Relaxed structures from a DFT study of SiCl4 adsorbed on TiN(111), with a full layer of O in the places of the next N, and H on one O in three

They can include metastable forms and reference structures, such as a clean host or a free molecule. Learned potentials proposed many of the starting structures, and made any amorphous part.

A slab (Cl4H4N36O24SiTi48), relaxed in r2SCAN+rVV10 with the first 48 atoms held:
117
Lattice="10.3475 0 0 -5.1737 8.9612 0 0 0 31" pbc="T T F"
O 1.725 0 5
O 6.898 0 5
O -0.862 1.494 5
O 4.311 1.494 5
O 1.725 2.987 5
O 6.898 2.987 5
O -0.862 4.481 5
O 4.311 4.481 5
O -3.449 5.974 5
O 1.725 5.974 5
O -0.862 7.468 5
O 4.311 7.468 5
Ti 3.449 0 5.95
Ti 8.623 0 5.95
Ti 0.862 1.494 5.95
Ti 6.036 1.494 5.95
Ti -1.725 2.987 5.95
Ti 3.449 2.987 5.95
Ti 0.862 4.481 5.95
Ti 6.036 4.481 5.95
Ti -1.725 5.974 5.95
Ti 3.449 5.974 5.95
Ti -4.311 7.468 5.95
Ti 0.862 7.468 5.95
N 0 0 7.17
N 5.174 0 7.17
N 2.587 1.494 7.17
N 7.761 1.494 7.17
N 0 2.987 7.17
N 5.174 2.987 7.17
N -2.587 4.481 7.17
N 2.587 4.481 7.17
N 0 5.974 7.17
N 5.174 5.974 7.17
N -2.587 7.468 7.17
N 2.587 7.468 7.17
Ti 1.725 0 8.389
Ti 6.898 0 8.389
Ti -0.862 1.494 8.389
Ti 4.311 1.494 8.389
Ti 1.725 2.987 8.389
Ti 6.898 2.987 8.389
Ti -0.862 4.481 8.389
Ti 4.311 4.481 8.389
Ti -3.449 5.974 8.389
Ti 1.725 5.974 8.389
Ti -0.862 7.468 8.389
Ti 4.311 7.468 8.389
N 0.861 1.498 9.616
N 6.034 1.498 9.616
N -1.72 2.988 9.616
N 3.453 2.987 9.616
N 0.86 4.477 9.614
N 6.034 4.477 9.614
N -1.726 5.978 9.616
N 3.448 5.978 9.616
N -4.307 7.468 9.616
N 0.866 7.468 9.616
N -1.727 8.958 9.614
N 3.447 8.958 9.613
Ti 0 -0.001 10.838
Ti 5.173 0 10.838
Ti 2.586 1.493 10.84
Ti 7.76 1.493 10.838
Ti -2.587 4.48 10.838
Ti 2.586 4.479 10.838
Ti -0.001 5.973 10.838
Ti 5.173 5.974 10.838
Ti 0.001 2.989 10.857
Ti 5.175 2.989 10.857
Ti -2.586 7.47 10.857
Ti 2.588 7.47 10.854
N -0.857 1.502 12.068
N 4.316 1.501 12.07
N 1.712 2.987 12.071
N 6.885 2.987 12.069
N -0.856 4.47 12.069
N 4.317 4.469 12.069
N -3.445 5.983 12.068
N 1.729 5.982 12.067
N -0.875 7.469 12.069
N 4.299 7.468 12.068
N -3.443 8.95 12.071
N 1.731 8.95 12.068
Ti 8.543 2.988 13.248
Ti -1.685 5.905 13.248
Ti 3.49 5.904 13.248
Ti 0.782 7.468 13.248
Ti 3.49 0.07 13.261
Ti 8.664 0.071 13.255
Ti 0.903 1.425 13.254
Ti 6.075 1.424 13.251
Ti 3.369 2.987 13.254
Ti 0.904 4.55 13.258
Ti 6.077 4.55 13.255
Ti 5.956 7.469 13.251
O 2.585 1.49 14.273
O 7.759 1.487 14.267
O 2.586 4.48 14.273
O 7.759 4.478 14.278
O 0.002 5.973 14.267
O 5.17 5.973 14.267
O -0.001 8.956 14.273
O 5.17 8.959 14.273
O -0.004 2.986 14.384
O 5.175 2.984 14.384
O -2.59 7.462 14.384
O 2.585 7.465 14.383
H -0.033 2.985 15.348
H 5.188 2.999 15.348
H -2.583 7.433 15.348
H 2.582 7.459 15.345
Cl 8.336 2.647 17.204
Cl 5.898 4.888 17.207
Cl -1.29 5.879 17.205
Si 7.764 4.471 17.868
Cl -2.582 4.47 19.892

A slab (Cl4H4N36O24SiTi48), relaxed in r2SCAN+rVV10 with the first 48 atoms held:
117
Lattice="10.3475 0 0 -5.1737 8.9612 0 0 0 31" pbc="T T F"
O 1.725 0 5
O 6.898 0 5
O -0.862 1.494 5
O 4.311 1.494 5
O 1.725 2.987 5
O 6.898 2.987 5
O -0.862 4.481 5
O 4.311 4.481 5
O -3.449 5.974 5
O 1.725 5.974 5
O -0.862 7.468 5
O 4.311 7.468 5
Ti 3.449 0 5.95
Ti 8.623 0 5.95
Ti 0.862 1.494 5.95
Ti 6.036 1.494 5.95
Ti -1.725 2.987 5.95
Ti 3.449 2.987 5.95
Ti 0.862 4.481 5.95
Ti 6.036 4.481 5.95
Ti -1.725 5.974 5.95
Ti 3.449 5.974 5.95
Ti -4.311 7.468 5.95
Ti 0.862 7.468 5.95
N 0 0 7.17
N 5.174 0 7.17
N 2.587 1.494 7.17
N 7.761 1.494 7.17
N 0 2.987 7.17
N 5.174 2.987 7.17
N -2.587 4.481 7.17
N 2.587 4.481 7.17
N 0 5.974 7.17
N 5.174 5.974 7.17
N -2.587 7.468 7.17
N 2.587 7.468 7.17
Ti 1.725 0 8.389
Ti 6.898 0 8.389
Ti -0.862 1.494 8.389
Ti 4.311 1.494 8.389
Ti 1.725 2.987 8.389
Ti 6.898 2.987 8.389
Ti -0.862 4.481 8.389
Ti 4.311 4.481 8.389
Ti -3.449 5.974 8.389
Ti 1.725 5.974 8.389
Ti -0.862 7.468 8.389
Ti 4.311 7.468 8.389
N 0.861 1.497 9.616
N 6.034 1.497 9.616
N -1.721 2.988 9.616
N 3.453 2.988 9.616
N 0.86 4.477 9.613
N 6.034 4.477 9.613
N -1.726 5.978 9.616
N 3.447 5.978 9.616
N -4.307 7.468 9.616
N 0.867 7.469 9.616
N -1.726 8.957 9.614
N 3.447 8.958 9.614
Ti 5.173 -0.001 10.84
Ti 2.587 1.493 10.838
Ti 7.76 1.492 10.838
Ti 2.587 4.48 10.838
Ti 7.76 4.48 10.838
Ti -0.001 5.974 10.838
Ti 5.173 5.973 10.838
Ti -5.174 8.96 10.838
Ti 0.001 2.989 10.854
Ti 5.175 2.989 10.857
Ti -2.586 7.47 10.857
Ti 2.588 7.47 10.857
N -0.858 1.502 12.067
N 4.316 1.501 12.07
N 1.712 2.987 12.068
N 6.885 2.986 12.069
N -0.856 4.47 12.068
N 4.318 4.47 12.069
N -3.445 5.982 12.068
N 1.728 5.983 12.068
N -0.875 7.468 12.071
N 4.299 7.467 12.069
N -3.442 8.951 12.069
N 1.73 8.95 12.071
Ti 0.904 1.424 13.249
Ti 3.37 2.987 13.249
Ti 8.542 2.987 13.249
Ti -1.684 5.906 13.249
Ti 3.49 5.905 13.249
Ti 5.956 7.468 13.249
Ti 3.489 0.071 13.261
Ti 8.662 0.07 13.256
Ti 6.077 1.424 13.254
Ti 0.902 4.552 13.256
Ti 6.076 4.551 13.256
Ti 0.781 7.468 13.254
O -0.001 0.001 14.267
O 2.585 1.493 14.273
O 7.762 1.49 14.273
O 2.581 4.477 14.267
O 7.761 4.476 14.267
O -0.003 5.969 14.273
O 5.172 5.971 14.279
O -0.002 8.959 14.273
O -0.002 2.984 14.383
O 5.173 2.986 14.384
O -2.591 7.465 14.384
O 2.586 7.462 14.384
H -0.005 2.978 15.346
H 5.162 3.003 15.347
H -2.61 7.44 15.347
H 2.608 7.454 15.347
Cl 3.885 4.561 17.191
Cl 7.038 5.573 17.195
Cl 4.586 7.798 17.191
Si 5.168 5.977 17.854
Cl 5.166 5.978 19.878

A slab (Cl4H4N36O24SiTi48), relaxed in r2SCAN+rVV10 with the first 48 atoms held:
117
Lattice="10.3475 0 0 -5.1737 8.9612 0 0 0 31" pbc="T T F"
O 1.725 0 5
O 6.898 0 5
O -0.862 1.494 5
O 4.311 1.494 5
O 1.725 2.987 5
O 6.898 2.987 5
O -0.862 4.481 5
O 4.311 4.481 5
O -3.449 5.974 5
O 1.725 5.974 5
O -0.862 7.468 5
O 4.311 7.468 5
Ti 3.449 0 5.95
Ti 8.623 0 5.95
Ti 0.862 1.494 5.95
Ti 6.036 1.494 5.95
Ti -1.725 2.987 5.95
Ti 3.449 2.987 5.95
Ti 0.862 4.481 5.95
Ti 6.036 4.481 5.95
Ti -1.725 5.974 5.95
Ti 3.449 5.974 5.95
Ti -4.311 7.468 5.95
Ti 0.862 7.468 5.95
N 0 0 7.17
N 5.174 0 7.17
N 2.587 1.494 7.17
N 7.761 1.494 7.17
N 0 2.987 7.17
N 5.174 2.987 7.17
N -2.587 4.481 7.17
N 2.587 4.481 7.17
N 0 5.974 7.17
N 5.174 5.974 7.17
N -2.587 7.468 7.17
N 2.587 7.468 7.17
Ti 1.725 0 8.389
Ti 6.898 0 8.389
Ti -0.862 1.494 8.389
Ti 4.311 1.494 8.389
Ti 1.725 2.987 8.389
Ti 6.898 2.987 8.389
Ti -0.862 4.481 8.389
Ti 4.311 4.481 8.389
Ti -3.449 5.974 8.389
Ti 1.725 5.974 8.389
Ti -0.862 7.468 8.389
Ti 4.311 7.468 8.389
N 0.861 1.497 9.616
N 6.034 1.497 9.616
N -1.721 2.988 9.616
N 3.453 2.988 9.616
N 0.86 4.477 9.613
N 6.034 4.477 9.613
N -1.726 5.978 9.616
N 3.447 5.979 9.616
N -4.307 7.468 9.616
N 0.866 7.469 9.616
N -1.726 8.957 9.614
N 3.447 8.958 9.614
Ti 5.173 -0.001 10.84
Ti 2.587 1.493 10.838
Ti 7.76 1.492 10.838
Ti 2.587 4.48 10.838
Ti 7.76 4.48 10.838
Ti -0.001 5.974 10.838
Ti 5.173 5.973 10.838
Ti -5.174 8.96 10.838
Ti 0.001 2.989 10.854
Ti 5.175 2.989 10.857
Ti -2.586 7.47 10.857
Ti 2.588 7.47 10.857
N -0.858 1.502 12.067
N 4.316 1.501 12.07
N 1.712 2.987 12.068
N 6.885 2.986 12.07
N -0.856 4.47 12.068
N 4.318 4.47 12.069
N -3.445 5.982 12.068
N 1.728 5.983 12.068
N -0.875 7.468 12.071
N 4.298 7.468 12.069
N -3.442 8.95 12.069
N 1.73 8.95 12.071
Ti 0.903 1.424 13.249
Ti 3.37 2.987 13.248
Ti 8.542 2.987 13.249
Ti -1.685 5.906 13.249
Ti 3.489 5.905 13.249
Ti 5.956 7.468 13.249
Ti 3.489 0.071 13.261
Ti 8.662 0.07 13.256
Ti 6.077 1.424 13.254
Ti 0.902 4.552 13.255
Ti 6.076 4.551 13.256
Ti 0.781 7.468 13.254
O -0.001 0.001 14.267
O 2.584 1.493 14.273
O 7.761 1.49 14.273
O 2.581 4.477 14.266
O 7.761 4.476 14.267
O -0.003 5.969 14.273
O 5.171 5.971 14.279
O -0.002 8.959 14.273
O -0.002 2.984 14.383
O 5.173 2.986 14.384
O -2.592 7.465 14.384
O 2.585 7.462 14.383
H -0.004 2.979 15.346
H 5.161 3.002 15.348
H -2.611 7.442 15.348
H 2.609 7.453 15.347
Cl 3.842 4.564 17.19
Cl 6.999 5.559 17.193
Cl 4.555 7.797 17.192
Si 5.131 5.973 17.854
Cl 5.128 5.974 19.878

A slab (Cl4H4N36O24SiTi48), relaxed in r2SCAN+rVV10 with the first 48 atoms held:
117
Lattice="10.3475 0 0 -5.1737 8.9612 0 0 0 31" pbc="T T F"
O 1.725 0 5
O 6.898 0 5
O -0.862 1.494 5
O 4.311 1.494 5
O 1.725 2.987 5
O 6.898 2.987 5
O -0.862 4.481 5
O 4.311 4.481 5
O -3.449 5.974 5
O 1.725 5.974 5
O -0.862 7.468 5
O 4.311 7.468 5
Ti 3.449 0 5.95
Ti 8.623 0 5.95
Ti 0.862 1.494 5.95
Ti 6.036 1.494 5.95
Ti -1.725 2.987 5.95
Ti 3.449 2.987 5.95
Ti 0.862 4.481 5.95
Ti 6.036 4.481 5.95
Ti -1.725 5.974 5.95
Ti 3.449 5.974 5.95
Ti -4.311 7.468 5.95
Ti 0.862 7.468 5.95
N 0 0 7.17
N 5.174 0 7.17
N 2.587 1.494 7.17
N 7.761 1.494 7.17
N 0 2.987 7.17
N 5.174 2.987 7.17
N -2.587 4.481 7.17
N 2.587 4.481 7.17
N 0 5.974 7.17
N 5.174 5.974 7.17
N -2.587 7.468 7.17
N 2.587 7.468 7.17
Ti 1.725 0 8.389
Ti 6.898 0 8.389
Ti -0.862 1.494 8.389
Ti 4.311 1.494 8.389
Ti 1.725 2.987 8.389
Ti 6.898 2.987 8.389
Ti -0.862 4.481 8.389
Ti 4.311 4.481 8.389
Ti -3.449 5.974 8.389
Ti 1.725 5.974 8.389
Ti -0.862 7.468 8.389
Ti 4.311 7.468 8.389
N 0.861 1.498 9.616
N 6.034 1.498 9.616
N -1.72 2.987 9.616
N 3.453 2.988 9.616
N 0.861 4.477 9.614
N 6.034 4.477 9.614
N -1.726 5.978 9.616
N 3.447 5.978 9.616
N -4.308 7.468 9.616
N 0.867 7.468 9.616
N -1.726 8.958 9.613
N 3.447 8.958 9.613
Ti 0 0 10.838
Ti 5.174 -0.001 10.838
Ti 2.586 1.493 10.838
Ti 7.76 1.493 10.838
Ti 2.587 4.48 10.84
Ti 7.76 4.479 10.838
Ti 0 5.973 10.838
Ti 5.173 5.973 10.838
Ti 0.001 2.989 10.857
Ti 5.175 2.989 10.857
Ti -2.586 7.47 10.854
Ti 2.588 7.47 10.857
N -0.857 1.502 12.068
N 4.316 1.502 12.068
N 1.712 2.987 12.071
N 6.885 2.987 12.069
N -0.855 4.47 12.069
N 4.318 4.47 12.071
N -3.445 5.982 12.067
N 1.729 5.982 12.07
N -0.875 7.467 12.068
N 4.298 7.467 12.069
N 1.731 8.95 12.069
N -3.442 8.95 12.068
Ti 6.077 1.425 13.248
Ti 8.543 2.986 13.248
Ti -1.684 5.904 13.248
Ti 5.955 7.468 13.248
Ti 3.49 0.071 13.255
Ti 8.662 0.07 13.255
Ti 0.903 1.425 13.251
Ti 3.369 2.987 13.254
Ti 0.903 4.551 13.261
Ti 6.075 4.552 13.258
Ti 3.489 5.905 13.254
Ti 0.782 7.467 13.251
O 2.587 1.488 14.273
O 7.759 1.49 14.278
O 2.585 4.478 14.273
O 7.758 4.481 14.267
O -0.004 5.971 14.273
O 5.173 5.973 14.273
O -0.005 8.956 14.267
O 5.175 8.957 14.267
O -0.003 2.982 14.384
O 5.175 2.984 14.384
O -2.589 7.465 14.383
O 2.584 7.467 14.384
H -0.032 2.972 15.347
H 5.189 2.958 15.348
H -2.592 7.459 15.345
H 2.591 7.486 15.347
Cl 9.04 0.059 17.204
Cl 5.884 1.065 17.2
Cl 8.333 3.295 17.203
Si 7.751 1.473 17.864
Cl 7.749 1.472 19.889

A slab (Cl4H4N36O24SiTi48), relaxed in rev-vdW-DF2 with the first 48 atoms held:
117
Lattice="10.362 0 0 -5.181 8.9737 0 0 0 31.0434" pbc="T T F"
O 1.727 0 5.007
O 6.908 0 5.007
O -0.863 1.496 5.007
O 4.317 1.496 5.007
O 1.727 2.991 5.007
O 6.908 2.991 5.007
O -0.863 4.487 5.007
O 4.317 4.487 5.007
O -3.454 5.982 5.007
O 1.727 5.982 5.007
O -0.863 7.479 5.007
O 4.317 7.479 5.007
Ti 3.454 0 5.958
Ti 8.635 0 5.958
Ti 0.863 1.496 5.958
Ti 6.045 1.496 5.958
Ti -1.727 2.991 5.958
Ti 3.454 2.991 5.958
Ti 0.863 4.487 5.958
Ti 6.045 4.487 5.958
Ti -1.727 5.982 5.958
Ti 3.454 5.982 5.958
Ti -4.317 7.479 5.958
Ti 0.863 7.479 5.958
N 0 0 7.18
N 5.181 0 7.18
N 2.591 1.496 7.18
N 7.772 1.496 7.18
N 0 2.991 7.18
N 5.181 2.991 7.18
N -2.591 4.487 7.18
N 2.591 4.487 7.18
N 0 5.982 7.18
N 5.181 5.982 7.18
N -2.591 7.479 7.18
N 2.591 7.479 7.18
Ti 1.727 0 8.401
Ti 6.908 0 8.401
Ti -0.863 1.496 8.401
Ti 4.317 1.496 8.401
Ti 1.727 2.991 8.401
Ti 6.908 2.991 8.401
Ti -0.863 4.487 8.401
Ti 4.317 4.487 8.401
Ti -3.454 5.982 8.401
Ti 1.727 5.982 8.401
Ti -0.863 7.479 8.401
Ti 4.317 7.479 8.401
N 0.862 1.5 9.629
N 6.043 1.5 9.629
N -1.723 2.992 9.629
N 3.458 2.992 9.629
N 0.861 4.484 9.627
N 6.042 4.483 9.627
N -1.728 5.987 9.629
N 3.452 5.987 9.629
N -4.313 7.479 9.629
N 0.868 7.479 9.629
N -1.729 8.97 9.628
N 3.452 8.97 9.627
Ti 0 0 10.852
Ti 5.181 0 10.855
Ti 2.591 1.496 10.853
Ti 7.771 1.495 10.853
Ti 0.001 2.994 10.87
Ti 5.182 2.993 10.872
Ti -2.59 4.486 10.852
Ti 2.591 4.487 10.852
Ti -0.001 5.983 10.853
Ti 5.181 5.982 10.852
Ti -2.589 7.481 10.872
Ti 2.592 7.48 10.872
N -0.858 1.504 12.082
N 4.323 1.504 12.084
N 1.714 2.992 12.083
N 6.896 2.99 12.084
N -0.857 4.476 12.083
N 4.324 4.476 12.083
N -3.449 5.991 12.081
N 1.731 5.992 12.083
N -0.876 7.479 12.086
N 4.305 7.478 12.083
N -3.446 8.964 12.084
N 1.733 8.963 12.086
Ti 3.494 0.071 13.278
Ti 8.675 0.07 13.272
Ti 0.904 1.427 13.267
Ti 6.086 1.427 13.271
Ti 3.376 2.992 13.266
Ti 8.555 2.991 13.267
Ti 0.904 4.558 13.273
Ti 6.085 4.557 13.272
Ti -1.687 5.915 13.265
Ti 3.494 5.914 13.266
Ti 0.783 7.478 13.271
Ti 5.965 7.479 13.265
O 10.361 -0.001 14.294
O 2.588 1.496 14.299
O 7.773 1.493 14.299
O 2.587 4.484 14.295
O 7.771 4.483 14.294
O -0.003 5.978 14.3
O 5.18 5.98 14.303
O -0.002 8.971 14.299
O -0.002 2.989 14.409
O 5.181 2.991 14.407
O -2.594 7.476 14.407
O 2.59 7.474 14.407
H -0.004 2.984 15.382
H 5.168 3.012 15.381
H -2.613 7.448 15.381
H 2.614 7.466 15.381
Cl 3.949 4.508 17.281
Cl 7.085 5.649 17.277
Cl 4.527 7.792 17.278
Si 5.188 5.984 17.944
Cl 5.189 5.984 19.981

A slab (Cl4H4N36O24SiTi48), relaxed in vdW-DF2 with the first 48 atoms held:
117
Lattice="10.6041 0 0 -5.3021 9.1834 0 0 0 31.7688" pbc="T T F"
O 1.768 0 5.124
O 7.069 0 5.124
O -0.883 1.531 5.124
O 4.418 1.531 5.124
O 1.768 3.061 5.124
O 7.069 3.061 5.124
O -0.883 4.592 5.124
O 4.418 4.592 5.124
O -3.535 6.122 5.124
O 1.768 6.122 5.124
O -0.883 7.653 5.124
O 4.418 7.653 5.124
Ti 3.534 0 6.098
Ti 8.837 0 6.098
Ti 0.883 1.531 6.098
Ti 6.186 1.531 6.098
Ti -1.768 3.061 6.098
Ti 3.534 3.061 6.098
Ti 0.883 4.592 6.098
Ti 6.186 4.592 6.098
Ti -1.768 6.122 6.098
Ti 3.534 6.122 6.098
Ti -4.418 7.653 6.098
Ti 0.883 7.653 6.098
N 0 0 7.348
N 5.302 0 7.348
N 2.651 1.531 7.348
N 7.953 1.531 7.348
N 0 3.061 7.348
N 5.302 3.061 7.348
N -2.651 4.592 7.348
N 2.651 4.592 7.348
N 0 6.122 7.348
N 5.302 6.122 7.348
N -2.651 7.653 7.348
N 2.651 7.653 7.348
Ti 1.768 0 8.597
Ti 7.069 0 8.597
Ti -0.883 1.531 8.597
Ti 4.418 1.531 8.597
Ti 1.768 3.061 8.597
Ti 7.069 3.061 8.597
Ti -0.883 4.592 8.597
Ti 4.418 4.592 8.597
Ti -3.535 6.122 8.597
Ti 1.768 6.122 8.597
Ti -0.883 7.653 8.597
Ti 4.418 7.653 8.597
N 0.882 1.535 9.852
N 6.184 1.535 9.853
N -1.762 3.062 9.852
N 3.54 3.062 9.852
N 0.881 4.588 9.851
N 6.183 4.588 9.85
N -1.769 6.127 9.852
N 3.533 6.127 9.852
N -4.413 7.654 9.852
N 0.888 7.654 9.853
N -1.769 9.179 9.851
N 3.532 9.179 9.851
Ti 5.302 -0.001 11.1
Ti 2.65 1.53 11.097
Ti 7.952 1.53 11.097
Ti 0.002 3.064 11.13
Ti 5.304 3.064 11.132
Ti -2.651 4.591 11.097
Ti 2.651 4.591 11.097
Ti -0.001 6.122 11.097
Ti 5.301 6.122 11.097
Ti -2.649 7.656 11.132
Ti 2.652 7.656 11.132
Ti -5.302 9.182 11.097
N -0.879 1.538 12.364
N 4.423 1.537 12.366
N 1.756 3.062 12.366
N 7.059 3.06 12.366
N -0.878 4.582 12.366
N 4.424 4.583 12.364
N -3.531 6.129 12.363
N 1.77 6.13 12.364
N -0.894 7.654 12.367
N 4.408 7.653 12.364
N -3.528 9.175 12.366
N 1.772 9.174 12.367
Ti 3.582 0.083 13.591
Ti 8.883 0.081 13.585
Ti 0.931 1.45 13.58
Ti 6.234 1.451 13.584
Ti 3.444 3.062 13.577
Ti 8.743 3.063 13.58
Ti 0.932 4.675 13.587
Ti 6.233 4.674 13.584
Ti -1.72 6.044 13.578
Ti 3.582 6.043 13.577
Ti 0.791 7.654 13.584
Ti 6.094 7.654 13.577
O 10.603 0 14.604
O 2.65 1.53 14.609
O 7.955 1.528 14.609
O 2.648 4.59 14.604
O 7.952 4.589 14.604
O -0.002 6.118 14.609
O 5.301 6.12 14.612
O -0.002 9.182 14.609
O -0.001 3.059 14.723
O 5.303 3.06 14.721
O 2.65 7.649 14.721
O -2.654 7.652 14.721
H -0.004 3.054 15.693
H 5.291 3.076 15.692
H -2.67 7.629 15.692
H 2.67 7.643 15.692
Cl 4.081 4.601 17.654
Cl 7.227 5.816 17.655
Cl 4.601 7.932 17.654
Si 5.303 6.116 18.327
Cl 5.304 6.115 20.385
